Relaxed surfaces of Pt6B (C2/c)

Miller indices refer to the conventional cell with roughly a = 5.0 Å, b = 8.7 Å, c = 9.6 Å, beta = 100.0°. A slab's termination, or an adsorbate's site, needn't be the most stable one. Unless it was free, the lattice is the bulk crystal's, which may come from another functional.

A (001) slab (4 B and 24 Pt atoms), relaxed in r2SCAN:
28
Lattice="4.9667 0 0 -2.4439 4.3238 0 0 0 30.6968" pbc="T T F"
Pt 0.137 4.09 7.037
Pt 0.134 1.081 7.116
Pt 2.697 2.562 7.103
B 0.952 2.649 8.26
Pt -0.768 2.71 9.519
Pt 1.774 4.171 9.516
Pt 1.767 1.204 9.562
Pt 3.388 1.398 11.814
Pt 0.821 2.908 11.797
Pt -1.64 4.236 11.824
B 1.657 1.432 13
Pt -0.05 1.457 14.217
Pt 2.521 2.939 14.198
Pt 0.066 4.287 14.22
Pt 1.763 1.479 16.48
Pt -0.797 2.973 16.477
Pt 1.715 4.321 16.499
B 0.056 1.504 17.697
Pt 0.892 0.028 18.9
Pt 3.291 1.538 18.883
Pt 0.909 3.024 18.873
Pt -0.054 1.733 21.135
Pt 2.481 0.226 21.178
Pt 2.462 3.089 21.181
B 0.761 0.288 22.437
Pt 3.983 0.374 23.594
Pt 1.579 1.855 23.581
Pt -0.868 3.17 23.66

A (20-1) slab (10 B and 60 Pt atoms), relaxed in r2SCAN with the first 25 atoms held:
70
Lattice="8.5798 0 0 -4.2899 9.4113 0 0 0 26.406" pbc="T T F"
Pt 0.784 4.133 11.12
Pt 6.408 4.123 11.124
Pt 3.595 4.125 11.205
Pt 4.984 6.478 11.736
Pt -0.784 6.47 11.821
Pt 2.172 6.48 11.817
B -0.682 3.008 12.093
Pt -2.118 8.948 12.369
Pt 3.506 8.958 12.365
Pt 0.694 8.95 12.451
Pt 3.595 1.891 12.982
Pt 0.784 1.884 13.067
Pt 6.408 1.894 13.063
B 4.972 7.833 13.339
Pt 2.118 4.362 13.615
Pt 5.074 4.371 13.611
Pt -0.694 4.364 13.696
Pt 0.694 6.716 14.228
Pt -2.118 6.718 14.309
Pt 3.506 6.709 14.313
B 3.608 3.247 14.585
Pt -3.595 9.189 14.942
Pt -0.784 9.196 14.857
Pt 2.172 9.186 14.861
Pt -0.694 2.13 15.473
B -0.696 2.464 7.4
Pt -2.008 8.661 7.732
Pt 3.518 8.745 7.749
Pt 0.704 8.762 7.717
Pt 3.579 1.668 7.767
Pt 0.887 1.55 8.055
Pt 6.265 1.634 8.108
B 4.992 7.402 8.311
Pt 2.14 3.959 8.554
Pt 4.986 4.037 8.58
Pt -0.706 3.971 8.68
Pt 0.698 6.251 8.653
Pt -2.094 6.261 9.206
Pt 3.481 6.277 9.179
B 3.622 2.762 9.506
Pt -3.557 8.735 10.053
Pt -0.686 8.662 10.075
Pt 2.105 8.659 10.056
Pt -0.696 1.665 10.474
B 0.695 7.083 10.478
Pt 2.151 1.704 10.587
Pt 5.043 1.675 10.608
Pt 2.116 2.113 15.599
Pt 5.035 2.059 15.601
Pt 6.423 4.537 16.087
Pt 0.749 4.581 16.084
Pt 3.593 4.601 16.153
B 0.69 8.631 16.234
Pt -0.693 7.021 16.597
Pt 2.099 7.044 16.604
Pt 5.005 6.953 16.606
B -0.674 3.395 17.132
Pt 2.201 0.012 17.525
Pt 7.764 0.028 17.526
Pt 3.568 2.376 18.023
Pt 4.953 0.017 18.066
Pt 0.75 2.253 18.158
Pt 6.359 2.323 18.161
B -3.609 8.274 18.353
Pt 2.116 4.588 18.49
Pt 4.997 4.619 18.527
Pt -0.736 4.578 18.794
Pt 0.701 6.836 18.917
Pt -2.083 6.923 18.903
Pt 3.495 6.91 18.913

A (111) slab (6 B and 36 Pt atoms), relaxed in r2SCAN:
42
Lattice="4.9667 0 0 1.6342 10.9723 0 0 0 24.1455" pbc="T T F"
Pt 5.527 10.055 7.163
Pt 3.135 1.705 7.447
Pt 2.209 4.329 7.44
Pt 1.267 7.368 7.377
B 5.461 5.457 7.622
Pt 3.146 9.169 7.978
Pt 0.666 1.028 8.193
Pt 3.751 6.465 8.195
Pt 4.683 3.659 8.366
B 1.536 10.15 8.918
Pt 5.289 8.446 9.648
Pt 2.928 0.147 9.692
Pt 2.125 2.86 9.71
Pt 1.237 5.689 9.691
Pt 2.807 7.709 10.627
Pt 4.635 2.126 10.815
Pt 3.716 5.022 10.787
Pt 2.082 10.387 10.879
B 3.042 3.236 11.614
Pt 4.524 9.627 12.039
Pt 2.077 1.345 12.106
Pt 1.176 4.135 12.086
Pt 5.425 6.837 12.06
B 3.559 7.736 12.532
Pt 4.519 0.585 13.266
Pt 1.966 8.847 13.33
Pt 2.885 5.951 13.358
Pt 3.794 3.263 13.519
Pt 4.476 8.112 14.436
Pt 1.311 2.526 14.498
Pt 5.363 5.284 14.454
Pt 3.673 10.825 14.454
B 5.065 0.822 15.228
Pt 1.917 7.314 15.779
Pt 2.85 4.507 15.951
Pt 5.935 9.944 15.953
Pt 3.455 1.804 16.168
B 1.14 5.515 16.523
Pt 4.392 6.644 16.705
Pt 3.466 9.267 16.698
Pt 5.334 3.605 16.769
Pt 1.074 0.917 16.983

A (021) slab (6 B and 36 Pt atoms), relaxed in r2SCAN:
42
Lattice="5.006 0 0 0.8963 10.304 0 0 0 25.4363" pbc="T T F"
Pt 4.088 0.28 7.466
Pt 4.096 8.083 7.479
Pt 3.551 5.432 7.897
Pt 2.701 2.48 8.085
Pt 1.504 7.164 8.095
Pt 2.483 10.16 8.189
B 4.371 3.576 8.354
Pt 1.084 4.611 8.782
B 2.903 8.201 9.113
Pt 0.277 1.957 9.318
Pt 5.36 9.536 9.817
Pt 4.484 6.862 9.992
Pt 3.627 4.103 10.359
Pt 2.825 1.335 10.618
Pt 2.859 8.979 10.971
Pt 2.014 6.249 11.057
Pt 1.185 3.597 11.497
Pt 0.371 0.785 11.938
Pt 5.404 8.366 12.21
B 2.05 1.965 12.455
Pt 4.538 5.593 12.511
Pt 3.868 2.925 12.926
B 1.349 6.553 12.981
Pt 3.002 0.152 13.226
Pt 3.028 7.733 13.498
Pt 2.214 4.921 13.939
Pt 1.385 2.269 14.379
Pt 1.437 9.843 14.465
Pt 5.581 7.183 14.819
Pt 4.779 4.415 15.077
Pt 3.922 1.656 15.444
Pt 3.942 9.286 15.619
Pt 3.122 6.561 16.118
B 0.496 0.317 16.324
Pt 2.315 3.906 16.655
B 4.034 4.942 17.083
Pt 1.812 8.662 17.247
Pt 1.895 1.354 17.341
Pt 0.699 6.038 17.352
Pt 4.854 3.086 17.539
Pt 4.31 0.435 17.957
Pt 4.317 8.238 17.97
